Relaxed structures: P63/mmc BaAgP(10-10) on Pm-3m SrTiO3(100)

2 cells of BaAgP(10-10) on 5 of SrTiO3(100), with [1-210] along [012]; the film is strained by −1.6% and −2.7% in the plane and +1.4% along its normal. The learned potential PET-MAD placed the film on the substrate, for up to three pairs of terminations. DFT then relaxed up to 6 Å on each side of the interface, with the rest of the substrate held and the rest of the film rigid, and the same atoms of each slab alone.

The interface (24 Ag, 24 Ba, 75 O, 24 P, 25 Sr and 25 Ti atoms), relaxed in r2SCAN+rVV10:
197
Lattice="3.902 7.804 0 -7.804 3.902 0 0 0 57.6" pbc="T T F"
O -1.954 1.948 7.136
O -5.856 5.85 7.136
O -1.954 5.85 7.136
O 1.948 5.85 7.136
O -1.954 9.752 7.136
Sr -7.8 3.904 7.345
Sr -3.898 3.904 7.345
Sr 0.004 3.904 7.345
Sr -3.898 7.806 7.345
Sr 0.004 7.806 7.345
Ti -1.95 1.952 9.037
Ti -5.852 5.854 9.037
Ti -1.95 5.854 9.037
Ti 1.952 5.854 9.037
Ti -1.95 9.756 9.037
O -0.001 1.949 9.082
O -5.854 3.9 9.081
O -1.952 3.9 9.081
O 1.95 3.9 9.081
O -3.903 5.851 9.082
O -0.001 5.851 9.082
O -1.952 7.802 9.081
O 1.95 7.802 9.081
O -3.903 9.753 9.082
O -0.001 9.753 9.082
O -1.952 1.949 11.048
O -5.854 5.851 11.048
O -1.952 5.851 11.048
O 1.95 5.851 11.048
O -1.952 9.753 11.048
Sr -7.802 3.903 11.09
Sr -3.9 3.903 11.09
Sr 0.002 3.903 11.09
Sr -3.9 7.805 11.09
Sr 0.002 7.805 11.09
O -3.902 1.951 12.983
Ti -1.951 1.951 12.983
O 0 1.951 12.983
O -5.853 3.902 12.983
O -1.951 3.902 12.983
O 1.951 3.902 12.983
Ti -5.853 5.853 12.983
O -3.902 5.853 12.983
Ti -1.951 5.853 12.983
O 0 5.853 12.983
Ti 1.951 5.853 12.983
O -1.951 7.804 12.983
O 1.951 7.804 12.983
O -3.902 9.755 12.983
Ti -1.951 9.755 12.983
Sr 0 0 14.934
O -1.951 1.951 14.934
Sr -3.902 3.902 14.934
Sr 0 3.902 14.934
O -5.853 5.853 14.934
O -1.951 5.853 14.934
O 1.951 5.853 14.934
Sr -3.902 7.804 14.934
Sr 0 7.804 14.934
O -1.951 9.755 14.934
O -3.902 1.951 16.885
Ti -1.951 1.951 16.885
O 0 1.951 16.885
O -5.853 3.902 16.885
O -1.951 3.902 16.885
O 1.951 3.902 16.885
Ti -5.853 5.853 16.885
O -3.902 5.853 16.885
Ti -1.951 5.853 16.885
O 0 5.853 16.885
Ti 1.951 5.853 16.885
O -1.951 7.804 16.885
O 1.951 7.804 16.885
O -3.902 9.755 16.885
Ti -1.951 9.755 16.885
Sr 0 0 18.836
O -1.951 1.951 18.836
Sr -3.902 3.902 18.836
Sr 0 3.902 18.836
O -5.853 5.853 18.836
O -1.951 5.853 18.836
O 1.951 5.853 18.836
Sr -3.902 7.804 18.836
Sr 0 7.804 18.836
O -1.951 9.755 18.836
Ti -1.906 1.926 20.731
O -0.013 1.961 20.652
Ti -5.849 5.848 20.738
Ti 1.963 5.852 20.724
O 1.94 7.807 20.742
O -3.885 1.944 20.839
O -5.851 3.925 20.795
O -1.965 3.889 20.844
O 1.95 3.931 20.816
O 0 5.842 20.757
Ti -1.923 5.851 20.812
O -1.959 7.79 20.774
Ti -1.92 9.74 20.84
O -3.934 9.771 20.788
O -3.921 5.865 20.871
Sr -3.868 3.864 22.748
O -6.162 5.915 22.68
O -2.024 9.729 22.697
Sr -3.828 11.608 22.725
O -1.745 1.821 22.774
Sr -0.016 3.959 22.803
O -1.817 5.875 22.781
O 1.871 6.009 22.796
Sr -3.814 7.829 22.769
Sr -0.058 7.83 22.796
O -3.999 5.86 24.314
O 0.022 9.742 24.434
O -5.872 3.94 24.492
Ti -5.91 5.775 24.456
Ti -1.868 1.901 24.576
O 1.917 3.973 24.641
Ti 2.015 5.904 24.594
O -1.998 3.854 24.695
O -1.943 7.852 24.693
Ti -1.902 5.839 24.752
O -3.956 9.783 24.755
O -0.018 1.951 24.916
Ti -1.806 9.733 24.881
O -0.064 5.864 24.97
O 1.829 7.813 25.042
Ag -4.338 7.517 26.149
Ag -3.933 4.141 26.29
P -2.819 6.146 27.317
P -1.311 10.137 27.301
Ba 0.148 7.362 27.355
Ba -1.805 3.351 28.472
Ba -5.956 5.355 28.558
Ba -4.009 9.334 28.657
P 2.798 8.315 29.748
P 0.899 4.385 29.759
Ag -2.83 6.33 29.816
Ag -0.961 10.133 29.805
Ag 1.753 6.395 31.028
Ag -0.09 2.437 31.128
P -3.965 4.369 31.051
P -2.113 8.326 31.135
Ba -1.068 5.363 32.393
Ba -4.971 7.315 32.393
Ba 0.883 9.265 32.393
Ba -3.02 11.217 32.393
P -0.093 2.437 33.697
Ag -3.995 4.388 33.706
P 1.859 6.339 33.697
Ag -2.044 8.29 33.706
Ag 0.883 4.389 35.017
P -3.019 6.338 35.026
Ag 2.834 8.291 35.017
P -1.068 10.24 35.026
Ba -2.044 3.412 36.331
Ba -5.946 5.364 36.33
Ba -0.093 7.314 36.331
Ba -3.995 9.266 36.33
P 0.883 4.388 37.635
Ag -3.02 6.339 37.644
P 2.834 8.29 37.635
Ag -1.069 10.241 37.644
Ag -0.093 2.438 38.955
P -3.994 4.388 38.963
Ag 1.858 6.34 38.955
P -2.043 8.29 38.963
Ba -1.068 5.363 40.268
Ba -4.971 7.315 40.268
Ba 0.883 9.265 40.268
Ba -3.02 11.217 40.268
P -0.093 2.437 41.572
Ag -3.995 4.388 41.581
P 1.859 6.339 41.572
Ag -2.044 8.29 41.581
Ag 0.883 4.389 42.892
P -3.019 6.338 42.901
Ag 2.834 8.291 42.892
P -1.068 10.24 42.901
Ba -2.044 3.412 44.206
Ba -5.946 5.364 44.205
Ba -0.093 7.314 44.206
Ba -3.995 9.266 44.205
P 0.882 4.39 45.542
Ag -3.015 6.339 45.492
P 2.833 8.292 45.542
Ag -1.064 10.241 45.492
Ag -0.094 2.437 46.833
Ag 1.857 6.339 46.833
P -3.994 4.39 46.861
P -2.043 8.292 46.861
Ba -1.111 5.382 48.129
Ba -4.925 7.294 48.126
Ba 0.84 9.284 48.129
Ba -2.974 11.196 48.126
P -0.085 2.44 49.422
P 1.866 6.342 49.422
Ag 0.89 4.395 50.464
Ag 2.841 8.297 50.464

The strained slab of P63/mmc BaAgP(10-10) alone (24 Ag, 24 Ba and 24 P atoms), relaxed in r2SCAN+rVV10:
72
Lattice="3.902 7.804 0 -7.804 3.902 0 0 0 38.4" pbc="T T F"
Ag -4.008 4.393 7.069
Ag -2.06 8.296 7.069
P -3.037 6.346 8.076
P -1.083 10.246 8.076
Ba -2.016 3.394 9.377
Ba -6.013 5.391 9.369
Ba -0.063 7.295 9.374
Ba -4.061 9.293 9.373
P 0.866 4.392 10.662
Ag -3.038 6.344 10.656
P 2.817 8.294 10.662
Ag -1.087 10.246 10.656
Ag -0.108 2.441 12.007
P -4.013 4.393 11.959
Ag 1.842 6.343 12.007
P -2.062 8.294 11.959
Ba -1.086 5.367 13.293
Ba -4.988 7.319 13.293
Ba 0.865 9.269 13.293
Ba -3.037 11.221 13.293
P -0.11 2.441 14.597
Ag -4.013 4.392 14.606
P 1.841 6.343 14.597
Ag -2.062 8.294 14.606
Ag 0.865 4.393 15.917
P -3.037 6.342 15.925
Ag 2.816 8.295 15.917
P -1.086 10.245 15.925
Ba -2.062 3.416 17.23
Ba -5.964 5.368 17.23
Ba -0.111 7.318 17.23
Ba -4.013 9.27 17.23
P 0.865 4.392 18.535
Ag -3.037 6.343 18.543
P 2.816 8.294 18.535
Ag -1.086 10.245 18.543
Ag -0.11 2.442 19.854
P -4.012 4.391 19.863
Ag 1.841 6.344 19.854
P -2.061 8.293 19.863
Ba -1.086 5.367 21.168
Ba -4.988 7.319 21.168
Ba 0.865 9.269 21.168
Ba -3.037 11.221 21.168
P -0.11 2.441 22.472
Ag -4.013 4.392 22.481
P 1.841 6.343 22.472
Ag -2.062 8.294 22.481
Ag 0.865 4.393 23.792
P -3.037 6.342 23.8
Ag 2.816 8.295 23.792
P -1.086 10.245 23.8
Ba -2.062 3.416 25.105
Ba -5.964 5.368 25.105
Ba -0.111 7.318 25.105
Ba -4.013 9.27 25.105
P 0.864 4.394 26.442
Ag -3.033 6.343 26.391
P 2.816 8.296 26.442
Ag -1.082 10.245 26.391
Ag -0.112 2.441 27.733
Ag 1.839 6.343 27.733
P -4.011 4.394 27.76
P -2.06 8.296 27.76
Ba -1.129 5.386 29.028
Ba -4.943 7.298 29.026
Ba 0.822 9.288 29.028
Ba -2.991 11.2 29.026
P -0.102 2.444 30.322
P 1.849 6.346 30.322
Ag 0.872 4.399 31.364
Ag 2.823 8.301 31.364

The interface (24 Ag, 24 Ba, 75 O, 24 P, 25 Sr and 25 Ti atoms), relaxed in r2SCAN+rVV10:
197
Lattice="3.902 7.804 0 -7.804 3.902 0 0 0 57.6" pbc="T T F"
O -3.856 1.979 6.772
O 0.046 1.979 6.772
O -5.815 3.936 6.765
O -1.913 3.936 6.765
O -3.856 5.881 6.772
O 0.046 5.881 6.772
O -5.815 7.838 6.765
O -1.913 7.838 6.765
O 1.989 7.838 6.765
O -3.856 9.783 6.772
Ti -2.012 1.905 6.859
Ti -5.914 5.807 6.859
Ti -2.012 5.807 6.859
Ti 1.89 5.807 6.859
Ti -2.012 9.709 6.859
Sr -3.937 3.886 8.599
Sr -0.035 3.886 8.599
Sr -3.937 7.788 8.599
Sr -0.035 7.788 8.599
Sr 3.867 7.788 8.599
O -1.932 1.957 8.7
O -5.834 5.859 8.7
O -1.932 5.859 8.7
O 1.97 5.859 8.7
O -1.932 9.761 8.7
Ti -1.994 1.948 10.668
O -3.88 1.952 10.65
O 0.022 1.952 10.65
O -5.825 3.902 10.651
O -1.923 3.902 10.651
Ti -5.896 5.85 10.668
Ti -1.994 5.85 10.668
Ti 1.908 5.85 10.668
O -3.88 5.854 10.65
O 0.022 5.854 10.65
O -5.825 7.804 10.651
O -1.923 7.804 10.651
O 1.979 7.804 10.651
O -3.88 9.755 10.65
Ti -1.994 9.752 10.668
Sr 0 0 12.589
O -1.951 1.951 12.589
Sr -3.902 3.902 12.589
Sr 0 3.902 12.589
O -5.853 5.853 12.589
O -1.951 5.853 12.589
O 1.951 5.853 12.589
Sr -3.902 7.804 12.589
Sr 0 7.804 12.589
O -1.951 9.755 12.589
O -3.902 1.951 14.54
Ti -1.951 1.951 14.54
O 0 1.951 14.54
O -5.853 3.902 14.54
O -1.951 3.902 14.54
O 1.951 3.902 14.54
Ti -5.853 5.853 14.54
O -3.902 5.853 14.54
Ti -1.951 5.853 14.54
O 0 5.853 14.54
Ti 1.951 5.853 14.54
O -1.951 7.804 14.54
O 1.951 7.804 14.54
O -3.902 9.755 14.54
Ti -1.951 9.755 14.54
Sr 0 0 16.491
O -1.951 1.951 16.491
Sr -3.902 3.902 16.491
Sr 0 3.902 16.491
O -5.853 5.853 16.491
O -1.951 5.853 16.491
O 1.951 5.853 16.491
Sr -3.902 7.804 16.491
Sr 0 7.804 16.491
O -1.951 9.755 16.491
O -3.902 1.951 18.442
Ti -1.951 1.951 18.442
O 0 1.951 18.442
O -5.853 3.902 18.442
O -1.951 3.902 18.442
O 1.951 3.902 18.442
Ti -5.853 5.853 18.442
O -3.902 5.853 18.442
Ti -1.951 5.853 18.442
O 0 5.853 18.442
Ti 1.951 5.853 18.442
O -1.951 7.804 18.442
O 1.951 7.804 18.442
O -3.902 9.755 18.442
Ti -1.951 9.755 18.442
Sr -3.909 7.819 20.348
Sr 0 7.805 20.349
Sr -3.895 11.693 20.348
O -1.963 1.96 20.4
Sr -3.923 3.905 20.35
Sr 0.021 3.9 20.35
O -1.94 5.844 20.4
O 1.928 5.846 20.375
O -5.853 5.853 20.378
O -1.928 9.761 20.375
O -0.004 1.947 22.338
O -5.851 3.911 22.326
O -3.899 5.857 22.337
O -5.855 7.795 22.327
O -1.94 7.811 22.333
O 1.94 7.797 22.334
O -3.903 9.755 22.29
Ti -1.96 1.95 22.357
O -3.897 1.969 22.383
O -1.952 3.902 22.39
O -0.006 5.835 22.383
Ti 1.949 5.843 22.4
Ti -5.853 5.855 22.388
Ti -1.942 5.858 22.355
Ti -1.949 9.769 22.4
Sr -0.003 3.84 24.141
Sr -3.899 3.969 24.142
Sr -3.887 7.826 24.082
Sr 0 7.805 24.13
Sr 3.887 7.786 24.082
O -1.898 1.896 24.303
O 2.021 5.808 24.281
O -5.853 5.852 24.299
O -2.005 5.906 24.302
O -2.023 9.799 24.281
Ag -2.668 1.838 26.426
Ag -1.247 5.971 26.426
P -0.007 7.806 27.513
P -1.96 3.905 27.564
Ba -4.898 2.918 28.73
Ba 0.979 4.89 28.732
Ba -0.943 0.963 28.918
Ba -2.977 6.845 28.917
Ag -1.96 3.904 30.131
P -5.862 5.855 30.103
Ag -0.009 7.806 30.101
P -3.911 9.757 30.102
P -2.946 1.953 31.424
Ag -6.811 3.891 31.45
P -0.974 5.855 31.424
Ag -4.913 7.819 31.45
Ba -0.009 2.928 32.746
Ba -3.911 4.88 32.746
Ba 1.942 6.83 32.746
Ba -1.96 8.782 32.746
Ag -2.936 1.953 34.059
P -6.837 3.904 34.05
Ag -0.985 5.855 34.059
P -4.886 7.806 34.05
P -1.96 3.903 35.379
Ag -5.862 5.856 35.37
P -0.009 7.805 35.379
Ag -3.911 9.758 35.37
Ba -0.985 0.977 36.684
Ba -4.887 2.929 36.683
Ba 0.966 4.879 36.684
Ba -2.936 6.831 36.683
Ag -1.96 3.904 37.996
P -5.862 5.855 37.988
Ag -0.01 7.806 37.996
P -3.911 9.757 37.988
P -2.935 1.952 39.316
Ag -6.837 3.905 39.307
P -0.984 5.854 39.316
Ag -4.886 7.807 39.307
Ba -0.009 2.928 40.621
Ba -3.911 4.88 40.621
Ba 1.942 6.83 40.621
Ba -1.96 8.782 40.621
Ag -2.936 1.953 41.934
P -6.837 3.904 41.925
Ag -0.985 5.855 41.934
P -4.886 7.806 41.925
Ag -5.862 5.856 43.245
Ag -3.911 9.758 43.245
P -1.96 3.903 43.253
P -0.009 7.805 43.253
Ba -0.985 0.977 44.558
Ba -4.887 2.929 44.558
Ba 0.966 4.879 44.558
Ba -2.936 6.831 44.558
Ag -1.956 3.904 45.845
Ag -0.005 7.806 45.845
P -5.862 5.857 45.895
P -3.912 9.759 45.895
P -2.934 1.955 47.214
Ag -6.839 3.904 47.186
P -0.983 5.857 47.214
Ag -4.888 7.806 47.186
Ba -0.052 2.947 48.481
Ba -3.866 4.859 48.479
Ba 1.899 6.849 48.481
Ba -1.915 8.761 48.479
P -6.829 3.907 49.775
P -4.878 7.809 49.775
Ag -5.855 5.862 50.817
Ag -3.904 9.764 50.817
